Relaxed structures from a DFT study of S on Si's site in SiC (P63mc)

They can include metastable forms and reference structures, such as a clean host or a free molecule. Learned potentials proposed many of the starting structures, and made any amorphous part.

A periodic cell (C200SSi199, charge +2), relaxed in r2SCAN:
400
Lattice="15.3893 0 0 -7.6947 13.3275 0 0 0 20.1545" pbc="T T T"
C 0 0 1.89
C 9.233 0 1.89
C 12.311 0 1.889
C -1.539 2.666 1.889
C 1.54 2.664 1.891
C 4.616 2.665 1.889
C 7.692 2.664 1.891
C 10.772 2.666 1.889
C -3.078 5.332 1.89
C -0.001 5.334 1.891
C 3.078 5.331 1.889
C 6.155 5.331 1.889
C 9.234 5.334 1.891
C -4.615 8.002 1.899
C -1.542 8.002 1.899
C 1.538 7.997 1.889
C 4.616 7.996 1.889
C 7.695 7.997 1.889
C -6.15 10.662 1.899
C -3.078 10.662 1.872
C -0.006 10.662 1.899
C 3.075 10.661 1.891
C 6.158 10.661 1.891
C -4.614 13.323 1.899
C -1.543 13.323 1.899
Si -0.001 1.779 2.517
Si 3.08 1.78 2.514
Si 6.153 1.78 2.514
Si 9.234 1.779 2.517
Si 12.311 1.777 2.518
Si -1.538 4.441 2.517
Si 1.54 4.444 2.517
Si 4.616 4.445 2.517
Si 7.692 4.444 2.517
Si 10.771 4.441 2.517
Si -3.078 7.101 2.514
Si 0.004 7.109 2.514
Si 3.079 7.107 2.517
Si 6.154 7.107 2.517
Si 9.229 7.109 2.514
Si -4.606 9.78 2.478
Si -1.55 9.78 2.478
Si 1.54 9.77 2.514
Si 4.616 9.772 2.517
Si 7.693 9.77 2.514
Si -6.162 12.443 2.514
Si -3.078 12.426 2.478
Si 0.006 12.443 2.514
Si 3.079 12.439 2.517
Si 6.154 12.439 2.517
C 0 1.778 4.415
C 3.09 1.759 4.414
C 6.143 1.759 4.414
C 9.232 1.778 4.415
C 12.311 1.777 4.415
C -1.539 4.443 4.415
C 1.539 4.443 4.415
C 4.616 4.44 4.415
C 7.693 4.443 4.415
C 10.771 4.443 4.415
C -3.078 7.103 4.416
C -0.01 7.128 4.414
C 3.075 7.11 4.415
C 6.158 7.11 4.415
C 9.243 7.128 4.414
C -4.544 9.816 4.441
C -1.613 9.816 4.441
C 1.517 9.772 4.414
C 4.616 9.773 4.415
C 7.716 9.772 4.414
C -6.161 12.442 4.416
C -3.078 12.354 4.441
C 0.004 12.442 4.416
C 3.078 12.438 4.415
C 6.155 12.438 4.415
Si 9.247 0.008 5.042
Si 12.311 0.002 5.04
Si 15.375 0.008 5.042
Si 1.536 2.664 5.04
Si 4.616 2.668 5.043
Si 7.697 2.664 5.04
Si 10.773 2.665 5.04
Si 13.849 2.665 5.04
Si -0.003 5.33 5.04
Si 3.078 5.332 5.04
Si 6.155 5.332 5.04
Si 9.236 5.33 5.04
Si 12.311 5.315 5.042
Si 1.54 7.996 5.043
Si 4.616 7.996 5.04
Si 7.693 7.996 5.043
S -3.078 10.662 5.042
Si 3.078 10.665 5.04
Si 6.155 10.665 5.04
Si 3.041 0.004 5.059
Si 6.192 0.004 5.059
Si -1.554 7.963 5.059
Si 10.787 7.963 5.059
Si 0.021 10.692 5.059
Si 9.212 10.692 5.059
C -3.078 10.662 6.841
C -0.002 0.001 6.928
C 3.077 0.003 6.928
C 6.156 0.003 6.928
C 9.235 0.001 6.928
C 12.311 0 6.928
C -1.539 2.666 6.928
C 1.54 2.666 6.926
C 4.616 2.666 6.928
C 7.693 2.666 6.926
C 10.772 2.666 6.928
C -3.078 5.33 6.928
C 0.001 5.332 6.926
C 3.078 5.331 6.927
C 6.155 5.331 6.927
C 9.232 5.332 6.926
C -1.537 7.995 6.928
C 1.539 7.997 6.928
C 4.616 7.996 6.927
C 7.694 7.997 6.928
C 10.77 7.995 6.928
C 0.003 10.661 6.928
C 3.077 10.661 6.926
C 6.156 10.661 6.926
C 9.23 10.661 6.928
Si 1.527 0.898 7.566
Si 4.616 0.9 7.566
Si 7.706 0.898 7.566
Si 10.776 0.891 7.563
Si 13.846 0.891 7.563
Si 12.311 3.55 7.563
Si -0.001 3.554 7.561
Si 3.077 3.558 7.563
Si 6.156 3.558 7.563
Si 9.234 3.554 7.561
Si -1.537 6.205 7.566
Si 1.541 6.218 7.563
Si 4.616 6.22 7.562
Si 7.692 6.218 7.563
Si 10.77 6.205 7.566
Si -3.078 8.844 7.555
Si 0.009 8.88 7.566
Si 3.081 8.884 7.563
Si 6.152 8.884 7.563
Si 9.223 8.88 7.566
Si -4.653 11.572 7.555
Si -1.503 11.572 7.555
Si 1.552 11.556 7.566
Si 4.616 11.552 7.561
Si 7.681 11.556 7.566
C -3.078 8.896 9.434
C -4.608 11.545 9.434
C -1.548 11.546 9.434
C 1.539 0.888 9.454
C 4.616 0.89 9.451
C 7.694 0.888 9.454
C 10.772 0.889 9.455
C 13.85 0.889 9.455
C 0 3.554 9.453
C 3.077 3.554 9.454
C 6.156 3.554 9.454
C 9.233 3.554 9.453
C 12.311 3.554 9.455
C -1.54 6.22 9.454
C 1.539 6.219 9.454
C 4.616 6.22 9.455
C 7.694 6.219 9.454
C 10.773 6.22 9.454
C 0.001 8.884 9.451
C 3.078 8.885 9.454
C 6.155 8.885 9.454
C 9.232 8.884 9.451
C 1.538 11.551 9.454
C 4.616 11.551 9.453
C 7.695 11.551 9.454
Si 3.079 0.005 10.077
Si 6.154 0.005 10.077
Si 9.235 0.001 10.082
Si 12.311 0 10.081
Si 15.387 0.001 10.082
Si -1.539 2.666 10.081
Si 1.539 2.668 10.081
Si 4.616 2.671 10.081
Si 7.694 2.668 10.081
Si 10.772 2.666 10.081
Si 0.002 5.33 10.081
Si 3.078 5.332 10.081
Si 6.154 5.332 10.081
Si 9.231 5.33 10.081
Si 12.311 5.329 10.082
Si -1.535 7.995 10.077
Si 1.543 7.994 10.081
Si 4.616 7.996 10.081
Si 7.69 7.994 10.081
Si 10.768 7.995 10.077
Si -3.078 10.662 10.079
Si 0.003 10.659 10.077
Si 3.08 10.661 10.081
Si 6.153 10.661 10.081
Si 9.23 10.659 10.077
C -0.001 0 11.967
C 9.233 0 11.967
C 12.311 0 11.967
C -1.539 2.666 11.967
C 1.538 2.665 11.966
C 4.616 2.665 11.965
C 7.695 2.665 11.966
C 10.772 2.666 11.967
C -3.078 5.331 11.967
C -0.001 5.331 11.966
C 3.077 5.331 11.967
C 6.156 5.331 11.967
C 9.234 5.331 11.966
C -4.615 7.998 11.96
C -1.542 7.998 11.96
C 1.538 7.997 11.965
C 4.616 7.997 11.967
C 7.695 7.997 11.965
C -6.154 10.664 11.96
C -3.078 10.662 11.959
C -0.003 10.664 11.96
C 3.077 10.663 11.966
C 6.155 10.663 11.966
C -4.617 13.325 11.96
C -1.539 13.325 11.96
Si -0.001 1.778 12.599
Si 3.077 1.778 12.596
Si 6.156 1.778 12.596
Si 9.234 1.778 12.599
Si 12.311 1.777 12.599
Si -1.539 4.442 12.599
Si 1.539 4.443 12.599
Si 4.616 4.443 12.599
Si 7.694 4.443 12.599
Si 10.772 4.442 12.599
Si -3.078 7.107 12.597
Si 0 7.108 12.596
Si 3.078 7.108 12.599
Si 6.155 7.108 12.599
Si 9.233 7.108 12.596
Si -4.618 9.773 12.595
Si -1.539 9.773 12.595
Si 1.539 9.774 12.596
Si 4.616 9.773 12.599
Si 7.694 9.774 12.596
Si -6.157 12.44 12.597
Si -3.078 12.44 12.595
Si 0.001 12.44 12.597
Si 3.078 12.44 12.599
Si 6.155 12.44 12.599
C 0 1.777 14.493
C 3.077 1.776 14.49
C 6.156 1.776 14.491
C 9.233 1.777 14.493
C 12.311 1.777 14.494
C -1.54 4.443 14.493
C 1.538 4.443 14.493
C 4.616 4.442 14.493
C 7.695 4.443 14.493
C 10.772 4.443 14.493
C -3.078 7.108 14.491
C -0.001 7.109 14.49
C 3.077 7.108 14.493
C 6.156 7.108 14.493
C 9.234 7.109 14.491
C -4.617 9.774 14.489
C -1.54 9.774 14.489
C 1.538 9.774 14.49
C 4.616 9.774 14.493
C 7.695 9.774 14.491
C -6.156 12.439 14.491
C -3.078 12.439 14.489
C -0.001 12.439 14.491
C 3.077 12.439 14.493
C 6.155 12.439 14.493
Si -0.001 0 15.115
Si 3.077 0.001 15.113
Si 6.156 0.001 15.113
Si 9.234 0 15.115
Si 12.311 0.001 15.116
Si -1.54 2.666 15.116
Si 1.538 2.665 15.115
Si 4.616 2.666 15.114
Si 7.695 2.665 15.115
Si 10.772 2.666 15.116
Si -3.078 5.331 15.115
Si -0.001 5.331 15.115
Si 3.077 5.331 15.115
Si 6.155 5.331 15.115
Si 9.234 5.331 15.115
Si -4.617 7.996 15.113
Si -1.539 7.996 15.113
Si 1.538 7.997 15.114
Si 4.616 7.997 15.115
Si 7.694 7.997 15.114
Si -6.157 10.662 15.113
Si -3.078 10.662 15.111
Si 0 10.662 15.113
Si 3.078 10.663 15.115
Si 6.155 10.663 15.115
C 0 0 17.007
C 3.078 0.001 17.004
C 6.155 0.001 17.004
C 9.233 0 17.007
C 12.311 0 17.006
C -1.539 2.666 17.006
C 1.539 2.665 17.006
C 4.616 2.665 17.005
C 7.694 2.665 17.006
C 10.772 2.666 17.006
C -3.078 5.332 17.007
C -0.001 5.332 17.006
C 3.078 5.331 17.005
C 6.155 5.331 17.005
C 9.233 5.332 17.006
C -4.617 7.997 17.004
C -1.539 7.997 17.004
C 1.538 7.997 17.005
C 4.616 7.997 17.005
C 7.695 7.997 17.005
C -6.156 10.662 17.004
C -3.078 10.662 17.003
C 0 10.662 17.004
C 3.077 10.662 17.006
C 6.156 10.662 17.006
Si 1.539 0.889 17.633
Si 4.616 0.889 17.63
Si 7.694 0.889 17.633
Si 10.772 0.889 17.634
Si 13.85 0.889 17.634
Si 0 3.554 17.634
Si 3.078 3.555 17.633
Si 6.155 3.555 17.633
Si 9.233 3.554 17.634
Si 12.311 3.554 17.634
Si -1.539 6.22 17.633
Si 1.539 6.219 17.633
Si 4.616 6.22 17.633
Si 7.694 6.219 17.633
Si 10.772 6.22 17.633
Si -3.078 8.883 17.626
Si 0 8.885 17.63
Si 3.078 8.885 17.633
Si 6.155 8.885 17.633
Si 9.233 8.885 17.63
Si -4.619 11.552 17.626
Si -1.538 11.552 17.626
Si 1.539 11.55 17.633
Si 4.616 11.551 17.634
Si 7.694 11.55 17.633
C 1.54 0.888 19.534
C 4.616 0.888 19.532
C 7.693 0.888 19.535
C 10.772 0.888 19.532
C 13.85 0.888 19.532
C 0 3.554 19.533
C 3.078 3.554 19.531
C 6.155 3.554 19.531
C 9.233 3.554 19.533
C 12.311 3.555 19.532
C -1.539 6.221 19.535
C 1.539 6.22 19.531
C 4.616 6.22 19.531
C 7.694 6.22 19.531
C 10.772 6.221 19.534
C -3.078 8.884 19.528
C -0.001 8.885 19.532
C 3.077 8.885 19.531
C 6.155 8.885 19.531
C 9.234 8.885 19.532
C 1.537 11.55 19.535
C 7.696 11.55 19.535
C -4.618 11.551 19.528
C -1.538 11.551 19.528
C 4.616 11.55 19.533
Si 3.078 0.001 20.145
Si 6.155 0.001 20.145
Si 4.616 2.668 20.149
Si -4.618 7.997 20.145
Si -1.538 7.997 20.145
Si 1.541 7.995 20.149
Si 7.692 7.995 20.149
Si -6.157 10.661 20.145
Si -3.078 10.662 20.122
Si 0 10.661 20.145
Si -0.001 0.001 20.151
Si 9.234 0.001 20.151
Si 12.311 0 20.151
Si -1.539 2.666 20.151
Si 1.54 2.667 20.151
Si 7.693 2.667 20.151
Si 10.772 2.666 20.151
Si -3.078 5.33 20.151
Si 0.001 5.331 20.151
Si 3.078 5.332 20.15
Si 6.154 5.332 20.15
Si 9.231 5.331 20.151
Si 4.616 7.996 20.15
Si 3.078 10.661 20.151
Si 6.154 10.661 20.151

A periodic cell (C200SSi199, charge +1, net moment 1 μB), relaxed in r2SCAN:
400
Lattice="15.3893 0 0 -7.6947 13.3275 0 0 0 20.1545" pbc="T T T"
Si 0.001 0 -0.001
Si 4.618 2.665 -0.001
Si 7.695 2.665 0
Si 10.773 2.665 -0.002
Si 6.157 5.33 -0.002
Si 9.235 5.331 0
Si -4.613 7.999 -0.001
Si 7.696 7.996 -0.001
Si -6.152 10.661 0
Si -4.613 13.325 0
Si -1.539 13.324 -0.001
C 0 0 1.89
C 12.313 0 1.888
C -1.539 2.664 1.888
C 1.542 2.659 1.889
C 4.618 2.662 1.891
C 7.694 2.662 1.892
C 10.772 2.666 1.889
C -3.075 5.33 1.888
C 0.006 5.322 1.884
C 3.082 5.327 1.889
C 6.158 5.33 1.889
C 9.236 5.334 1.892
C -4.611 8.004 1.903
C -1.529 7.976 1.866
C 1.546 7.993 1.887
C 4.622 7.995 1.889
C 7.699 7.998 1.891
C -3.054 10.648 1.909
C -6.146 10.662 1.902
C 0.023 10.664 1.866
C 3.089 10.661 1.885
C 6.163 10.663 1.889
C -4.612 13.319 1.902
C -1.543 13.319 1.903
C 1.541 13.326 1.888
Si -0.001 1.778 2.518
Si 3.079 1.777 2.519
Si 6.154 1.774 2.518
Si 9.235 1.775 2.518
Si 12.311 1.777 2.518
Si -1.535 4.441 2.517
Si 1.544 4.437 2.517
Si 4.62 4.441 2.519
Si 7.696 4.442 2.518
Si 10.775 4.442 2.518
Si -3.067 7.106 2.512
Si 0.011 7.096 2.513
Si 3.085 7.104 2.517
Si 6.159 7.106 2.519
Si 9.236 7.111 2.518
Si -1.487 9.744 2.489
Si -4.6 9.783 2.503
Si 1.555 9.77 2.513
Si 4.624 9.772 2.517
Si 7.696 9.773 2.519
Si -6.162 12.443 2.521
Si -3.077 12.42 2.503
Si 0.007 12.43 2.512
Si 3.082 12.437 2.517
Si 6.154 12.44 2.518
C -1.305 9.639 4.319
C -0.005 1.782 4.416
C 3.075 1.778 4.417
C 6.143 1.755 4.416
C 9.231 1.775 4.414
C 12.308 1.779 4.415
C -1.538 4.442 4.414
C 1.549 4.431 4.414
C 4.622 4.436 4.416
C 7.697 4.441 4.415
C 10.773 4.446 4.414
C -3.067 7.115 4.412
C 0.029 7.071 4.41
C 3.091 7.101 4.413
C 6.164 7.106 4.416
C 9.246 7.13 4.416
C 1.585 9.767 4.41
C 4.631 9.771 4.414
C 7.693 9.775 4.417
C 0 12.427 4.412
C 3.079 12.438 4.414
C 6.149 12.441 4.416
C -6.176 12.451 4.422
C -4.633 9.83 4.457
C -3.134 12.425 4.457
Si 9.237 -0.001 5.037
Si 12.306 0.004 5.039
Si 15.367 0.013 5.044
Si 1.533 2.668 5.041
Si 4.614 2.665 5.043
Si 7.694 2.661 5.039
Si 10.77 2.667 5.038
Si 13.844 2.669 5.039
Si -3.075 5.328 5.037
Si 0.012 5.312 5.038
Si 3.083 5.326 5.038
Si 6.158 5.33 5.04
Si 9.238 5.334 5.039
Si -1.499 7.957 5.027
Si 1.554 7.988 5.032
Si 4.624 7.994 5.038
Si 7.694 7.999 5.043
Si 0.054 10.647 5.027
Si 3.1 10.661 5.038
Si 6.151 10.666 5.041
Si 3.023 0.03 5.064
Si -4.597 7.982 5.054
S -3.214 10.741 5.1
Si 9.18 10.695 5.064
Si -1.516 13.318 5.054
C 3.059 0.014 6.94
C 6.149 0.002 6.928
C 9.229 0.001 6.926
C 12.305 0.003 6.929
C 15.378 0.007 6.933
C 1.532 2.671 6.93
C 4.613 2.666 6.929
C 7.69 2.666 6.926
C 10.768 2.668 6.927
C 13.845 2.67 6.929
C -3.081 5.335 6.926
C -0.001 5.331 6.927
C 3.077 5.331 6.927
C 6.154 5.332 6.928
C 9.231 5.335 6.926
C -1.538 8 6.917
C 1.54 7.996 6.923
C 4.616 7.997 6.927
C 7.692 8 6.929
C 10.767 8.001 6.928
C -3.136 10.696 6.905
C -0.002 10.66 6.917
C 3.077 10.663 6.927
C 6.148 10.665 6.93
C 9.212 10.671 6.94
Si -3.08 8.861 7.545
Si -1.519 11.564 7.545
Si 1.518 0.904 7.572
Si 4.608 0.898 7.565
Si 7.698 0.894 7.562
Si 10.769 0.892 7.56
Si 13.839 0.895 7.564
Si -0.007 3.558 7.563
Si 3.073 3.558 7.562
Si 6.153 3.557 7.561
Si 9.231 3.556 7.559
Si 12.307 3.556 7.56
Si -1.54 6.217 7.558
Si 1.538 6.22 7.558
Si 4.615 6.221 7.56
Si 7.691 6.221 7.561
Si 10.77 6.214 7.561
Si 0.004 8.883 7.554
Si 3.077 8.886 7.558
Si 6.15 8.887 7.562
Si 9.221 8.888 7.565
Si -4.675 11.584 7.584
Si 1.541 11.553 7.558
Si 4.61 11.554 7.563
Si 7.671 11.561 7.572
C -3.082 8.899 9.433
C -0.001 8.886 9.447
C -1.553 11.547 9.433
C 1.53 0.894 9.461
C 4.61 0.891 9.455
C 7.689 0.889 9.452
C 10.767 0.891 9.454
C 13.844 0.892 9.457
C -0.005 3.557 9.456
C 3.074 3.556 9.455
C 6.152 3.555 9.454
C 9.229 3.556 9.453
C 12.307 3.558 9.454
C -1.543 6.224 9.451
C 1.537 6.221 9.452
C 4.614 6.221 9.454
C 7.692 6.222 9.454
C 10.77 6.224 9.452
C 3.076 8.886 9.452
C 6.152 8.888 9.455
C 9.228 8.89 9.455
C -4.628 11.557 9.46
C 1.533 11.552 9.451
C 4.611 11.554 9.456
C 7.686 11.556 9.461
Si 3.07 0.01 10.086
Si 6.149 0.003 10.074
Si 9.23 0.001 10.078
Si 12.306 0.003 10.081
Si 15.38 0.005 10.086
Si 1.533 2.672 10.083
Si 4.613 2.67 10.081
Si 7.691 2.668 10.079
Si 10.768 2.668 10.078
Si 13.845 2.669 10.081
Si -3.081 5.333 10.078
Si -0.002 5.334 10.078
Si 3.075 5.333 10.079
Si 6.152 5.333 10.079
Si 9.229 5.333 10.079
Si -1.539 8 10.071
Si 1.539 7.997 10.076
Si 4.613 7.998 10.079
Si 7.688 7.998 10.081
Si 10.767 8 10.074
Si -3.087 10.667 10.077
Si -0.003 10.66 10.071
Si 3.074 10.663 10.078
Si 6.148 10.664 10.083
Si 9.221 10.664 10.086
C 3.074 0.003 11.97
C 9.23 0.001 11.965
C 12.308 0.002 11.968
C 15.385 0.003 11.971
C 1.536 2.668 11.969
C 4.614 2.666 11.967
C 7.692 2.666 11.966
C 10.77 2.667 11.966
C 13.847 2.668 11.968
C -3.08 5.333 11.965
C -0.003 5.333 11.965
C 3.076 5.332 11.966
C 6.154 5.332 11.967
C 9.232 5.333 11.966
C -4.617 8 11.961
C -1.544 8 11.959
C 1.536 7.998 11.964
C 4.615 7.998 11.966
C 7.692 7.998 11.967
C -3.082 10.664 11.961
C -0.006 10.664 11.959
C 3.074 10.663 11.965
C 6.152 10.664 11.969
C 9.229 10.664 11.97
C -1.542 13.326 11.961
Si -0.004 1.78 12.601
Si 3.075 1.78 12.601
Si 6.154 1.778 12.596
Si 9.231 1.778 12.597
Si 12.308 1.779 12.599
Si -1.541 4.444 12.598
Si 1.537 4.445 12.598
Si 4.615 4.444 12.598
Si 7.693 4.444 12.598
Si 10.77 4.444 12.597
Si -3.08 7.11 12.595
Si -0.003 7.11 12.594
Si 3.076 7.109 12.597
Si 6.153 7.109 12.598
Si 9.232 7.109 12.596
Si -4.62 9.775 12.597
Si -1.542 9.775 12.594
Si 1.536 9.775 12.594
Si 4.613 9.774 12.598
Si 7.69 9.775 12.601
Si -6.16 12.442 12.601
Si -3.081 12.441 12.597
Si -0.002 12.44 12.595
Si 3.075 12.44 12.598
Si 6.152 12.441 12.601
C -0.001 1.778 14.495
C 3.077 1.777 14.495
C 6.155 1.776 14.491
C 9.232 1.778 14.492
C 12.31 1.778 14.493
C -1.54 4.444 14.492
C 1.538 4.443 14.493
C 4.616 4.442 14.493
C 7.694 4.443 14.493
C 10.771 4.443 14.492
C -3.079 7.109 14.49
C -0.002 7.109 14.489
C 3.077 7.108 14.491
C 6.156 7.108 14.493
C 9.234 7.109 14.491
C -4.617 9.774 14.492
C -1.54 9.774 14.489
C 1.537 9.774 14.489
C 4.616 9.774 14.493
C 7.694 9.774 14.495
C -6.157 12.44 14.495
C -3.079 12.439 14.492
C -0.001 12.439 14.49
C 3.076 12.44 14.492
C 6.154 12.44 14.495
Si -0.001 0.001 15.118
Si 3.077 0 15.117
Si 6.155 0 15.115
Si 9.233 0.001 15.114
Si 12.31 0.001 15.116
Si -1.541 2.666 15.116
Si 1.538 2.666 15.117
Si 4.617 2.666 15.116
Si 7.694 2.665 15.116
Si 10.771 2.666 15.116
Si -3.079 5.331 15.114
Si 0 5.331 15.113
Si 3.078 5.331 15.115
Si 6.156 5.331 15.116
Si 9.234 5.331 15.116
Si -4.617 7.997 15.115
Si -1.54 7.997 15.113
Si 1.539 7.997 15.112
Si 4.616 7.997 15.115
Si 7.695 7.997 15.116
Si -6.156 10.663 15.117
Si -3.078 10.662 15.114
Si -0.001 10.663 15.113
Si 3.077 10.662 15.113
Si 6.155 10.663 15.117
C 0.001 -0.001 17.008
C 6.156 -0.001 17.006
C 9.233 0.001 17.004
C 12.312 0 17.005
C -1.539 2.665 17.005
C 1.54 2.664 17.006
C 4.618 2.664 17.006
C 7.695 2.665 17.006
C 10.772 2.666 17.005
C -3.079 5.331 17.004
C 0.002 5.329 17.002
C 3.079 5.33 17.005
C 6.157 5.33 17.006
C 9.235 5.331 17.006
C -4.616 7.997 17.005
C -1.538 7.995 17.003
C 1.541 7.995 17.001
C 4.619 7.996 17.005
C 7.696 7.996 17.006
C -6.153 10.662 17.008
C -3.076 10.661 17.005
C 0.002 10.662 17.003
C 3.08 10.661 17.002
C 6.158 10.662 17.006
C -4.615 13.326 17.008
Si 1.541 0.887 17.636
Si 4.618 0.888 17.636
Si 7.695 0.887 17.635
Si 10.773 0.889 17.634
Si 13.851 0.888 17.635
Si 0.001 3.552 17.633
Si 3.079 3.553 17.635
Si 6.156 3.554 17.635
Si 9.234 3.554 17.635
Si 12.311 3.554 17.634
Si -1.537 6.216 17.629
Si 1.541 6.218 17.632
Si 4.618 6.219 17.634
Si 7.695 6.219 17.635
Si 10.774 6.22 17.635
Si -3.076 8.884 17.632
Si 0.003 8.883 17.63
Si 3.08 8.884 17.632
Si 6.157 8.885 17.635
Si 9.235 8.885 17.635
Si -4.614 11.549 17.636
Si -1.537 11.55 17.632
Si 7.697 11.55 17.636
Si 1.543 11.551 17.629
Si 4.619 11.551 17.633
C 1.543 0.884 19.535
C 4.619 0.886 19.535
C 7.694 0.886 19.536
C 10.774 0.889 19.531
C 13.852 0.887 19.531
C 0.003 3.55 19.529
C 3.08 3.552 19.531
C 6.157 3.553 19.533
C 9.234 3.554 19.533
C 12.312 3.553 19.531
C -1.535 6.211 19.522
C 1.542 6.217 19.529
C 4.619 6.218 19.531
C 7.696 6.22 19.533
C 10.775 6.221 19.536
C -3.073 8.882 19.532
C 0.005 8.882 19.524
C 3.082 8.884 19.529
C 6.159 8.885 19.531
C 9.237 8.885 19.535
C -4.609 11.546 19.539
C -1.534 11.548 19.532
C 7.7 11.549 19.535
C 1.548 11.552 19.522
C 4.622 11.551 19.529
Si 0.004 5.326 20.149
Si -1.531 7.985 20.139
Si 1.544 7.994 20.15
Si 0.014 10.661 20.139
Si 3.085 10.661 20.149
Si 12.313 0 20.152
Si -1.538 2.664 20.152
Si 1.541 2.663 20.152
Si -3.074 5.329 20.151
Si 3.08 5.329 20.152
Si 4.62 7.995 20.152
Si -3.067 10.656 20.151
Si 6.159 10.661 20.152
Si 1.543 13.326 20.151
